Relaxed crystal structures

Na4TiO4 (P-1), relaxed in r2SCANh:
{"group": "P-1", "cell": {"a": 5.715, "b": 5.727, "c": 8.628, "alpha": 81.76, "beta": 71.51, "gamma": 68.32}, "sites": [["Na", "2i", 0.0204, 0.266, 0.4355], ["Na", "2i", 0.1095, 0.7262, 0.1844], ["Na", "2i", 0.2584, 0.2422, 0.0115], ["Na", "2i", 0.4444, 0.2428, 0.6013], ["Ti", "2i", 0.342, 0.72, 0.758], ["O", "2i", 0.1361, 0.5262, 0.8046], ["O", "2i", 0.2056, 0.9757, 0.6234], ["O", "2i", 0.334, 0.4716, 0.3641], ["O", "2i", 0.3501, 0.8418, 0.9372]]}

Na2WO4 (Fd-3m), relaxed in r2SCANh:
{"group": "Fd-3m", "origin": 2, "cell": {"a": 9.073}, "sites": [["W", "8a", 0.125, 0.125, 0.125], ["Na", "16d", 0.5, 0.5, 0.5], ["O", "32e", 0.2381, 0.2381, 0.2381]]}

Na2UO4 (Pbam), relaxed in r2SCANh:
{"group": "Pbam", "cell": {"a": 9.662, "b": 5.678, "c": 3.501}, "sites": [["U", "2a", 0, 0, 0], ["Na", "4h", 0.3163, 0.0593, 0.5], ["O", "4h", 0.054, 0.2117, 0.5], ["O", "4g", 0.3221, 0.3566, 0]]}

Na5ReO6 (C2/m), relaxed in r2SCANh:
{"group": "C2/m", "cell": {"a": 5.628, "b": 9.647, "c": 5.551, "beta": 110.63}, "sites": [["Re", "2a", 0, 0, 0], ["Na", "4g", 0, 0.3337, 0], ["Na", "2d", 0, 0.5, 0.5], ["Na", "4h", 0, 0.1728, 0.5], ["O", "4i", 0.7973, 0, 0.2038], ["O", "8j", 0.2082, 0.1383, 0.2131]]}

Na2UO4 (Fd-3m), relaxed in r2SCANh:
{"group": "Fd-3m", "origin": 2, "cell": {"a": 9.437}, "sites": [["U", "8a", 0.125, 0.125, 0.125], ["Na", "16d", 0.5, 0.5, 0.5], ["O", "32e", 0.2449, 0.2449, 0.2449]]}

Na2WO4 (P63/mmc), relaxed in r2SCANh:
{"group": "P6_3/mmc", "cell": {"a": 6.362, "c": 10.822}, "sites": [["W", "4f", "1/3", "2/3", 0.0605], ["Na", "2a", 0, 0, 0], ["Na", "6h", 0.8276, 0.6552, 0.25], ["O", "4f", "1/3", "2/3", 0.896], ["O", "12k", 0.1816, 0.3632, 0.116]]}

NaO2 (Pnnm), relaxed in r2SCANh:
{"group": "Pnnm", "cell": {"a": 4.325, "b": 5.512, "c": 3.305}, "sites": [["Na", "2a", 0, 0, 0], ["O", "4g", 0.1124, 0.4188, 0]]}
